Relaxed surfaces of Sc2O3 (Ia-3)

Miller indices refer to the conventional cell with roughly a = 9.8 Å. A slab's termination, or an adsorbate's site, needn't be the most stable one. Unless it was free, the lattice is the bulk crystal's, which may come from another functional.

A (111) slab (96 O and 64 Sc atoms), relaxed in r2SCAN:
160
Lattice="13.9098 0 0 6.9549 12.0462 0 0 0 25.43" pbc="T T F"
O 5.299 3.012 7.493
O 8.652 3.083 7.493
O 6.914 5.951 7.493
O 7.185 0.051 7.806
O 3.407 5.799 7.806
O 10.273 6.196 7.806
O 14.096 6.083 7.915
O 12.13 8.844 7.915
O 15.504 9.166 7.915
O 15.748 3.247 7.985
O 8.848 8.83 7.985
O 17.133 12.014 7.985
Sc 6.955 4.015 8.215
Sc 12.158 6.785 8.282
Sc 15.865 7.137 8.282
Sc 13.706 10.171 8.282
Sc 5.569 1.211 8.397
Sc 10.076 4.217 8.397
Sc 5.219 6.618 8.397
Sc 8.704 1.295 8.511
Sc 3.724 3.86 8.511
Sc 14.014 4.106 8.538
Sc 8.436 6.891 8.511
Sc 10.459 9.903 8.538
Sc 17.256 10.083 8.538
Sc 11.853 0.812 8.796
Sc 1.732 1.375 8.796
O 13.574 1.945 8.833
Sc 7.28 9.859 8.796
O 19.348 10.784 8.833
O 8.807 11.364 8.833
O 12.057 4.701 9.067
O 17.72 8.092 9.067
O 11.952 11.3 9.067
O 3.72 1.758 9.263
O 10.528 2.342 9.263
O 6.617 7.946 9.263
O 6.939 2.188 9.474
O 5.38 4.942 9.474
O 8.545 4.915 9.474
O 15.486 7.036 10.286
O 12.26 7.164 10.286
O 13.984 9.893 10.286
O 14.241 4.101 10.553
O 10.341 9.709 10.553
O 17.147 10.283 10.553
O 8.861 0.726 10.714
O 3.153 4.01 10.714
O 8.851 7.311 10.714
O 12.073 0.722 10.815
O 1.544 1.229 10.815
O 7.248 10.095 10.815
Sc 13.61 2.159 11.111
Sc 12.407 5.155 11.076
Sc 17.152 8.168 11.076
Sc 19.145 10.707 11.111
Sc 12.17 10.77 11.076
Sc 8.974 11.227 11.111
Sc 10.376 2.009 11.3
Sc 3.507 2.056 11.3
Sc 6.982 7.981 11.3
Sc 13.91 8.031 11.305
Sc 7.232 1.883 11.474
Sc 4.97 4.841 11.474
Sc 8.663 5.322 11.474
Sc 15.69 5.304 11.5
Sc 10.658 7.853 11.5
Sc 15.382 10.936 11.5
O 5.381 2.801 11.786
O 8.794 3.259 11.786
O 6.69 5.986 11.786
O 3.789 0.011 11.897
O 12.006 3.275 11.897
O 5.07 8.76 11.897
O 10.68 5.786 12.023
O 17.469 6.356 12.023
O 13.58 11.95 12.023
O 13.848 6.168 12.306
O 15.554 8.909 12.306
O 12.327 9.016 12.306
O 13.972 1.863 13.124
O 8.537 11.061 13.124
O 19.22 11.168 13.124
O 10.351 1.674 13.407
O 3.229 2.245 13.407
O 7.284 8.127 13.407
O 15.814 4.755 13.533
O 10.121 8.02 13.533
O 15.794 11.317 13.533
O 7.219 2.045 13.644
O 5.116 4.772 13.644
O 8.529 5.23 13.644
Sc 3.252 0.178 13.93
Sc 12.13 2.727 13.93
Sc 5.483 9.141 13.93
Sc 5.247 2.709 13.956
Sc 8.94 3.189 13.956
Sc 6.678 6.148 13.956
Sc 0 0 14.125
Sc 6.928 0.049 14.13
Sc 3.534 6.022 14.13
Sc 10.403 5.975 14.13
Sc 14.21 5.872 14.319
Sc 11.89 8.85 14.319
Sc 15.629 9.37 14.319
Sc 15.412 2.876 14.354
Sc 8.694 9.307 14.354
Sc 17.623 11.909 14.354
O 12.366 6.802 14.615
O 15.746 7.308 14.615
O 13.617 9.983 14.615
O 5.059 0.72 14.716
O 10.757 4.021 14.716
O 5.049 7.305 14.716
O 13.578 3.93 14.877
O 17.627 9.795 14.877
O 10.524 10.368 14.877
O 1.65 0.867 15.144
O 12.334 0.995 15.144
O 6.881 10.184 15.144
O 5.365 3.115 15.956
O 8.529 3.088 15.956
O 6.97 5.842 15.956
O 7.292 0.085 16.167
O 3.382 5.689 16.167
O 10.19 6.273 16.167
O 15.762 3.33 16.363
O 8.913 8.777 16.363
O 17.054 11.985 16.363
O 14.245 6.086 16.597
Sc 12.178 6.656 16.634
Sc 15.966 7.219 16.634
O 12.058 8.713 16.597
O 15.426 9.293 16.597
Sc 13.585 10.218 16.634
Sc 5.474 1.14 16.919
Sc 13.806 3.925 16.892
Sc 10.185 4.17 16.919
Sc 5.205 6.736 16.919
Sc 17.518 9.994 16.892
Sc 10.406 10.174 16.892
Sc 8.69 1.413 17.033
Sc 3.833 3.814 17.033
Sc 8.341 6.82 17.033
Sc 11.954 0.894 17.148
Sc 1.752 1.246 17.148
Sc 7.158 9.906 17.148
Sc 6.955 4.015 17.215
O 12.072 4.783 17.445
O 17.641 8.063 17.445
O 12.017 11.247 17.445
O 13.724 1.948 17.515
O 19.271 10.911 17.515
O 8.735 11.233 17.515
O 3.637 1.835 17.624
O 10.503 2.232 17.624
O 6.725 7.98 17.624
O 6.996 2.08 17.937
O 5.258 4.948 17.937
O 8.611 5.019 17.937
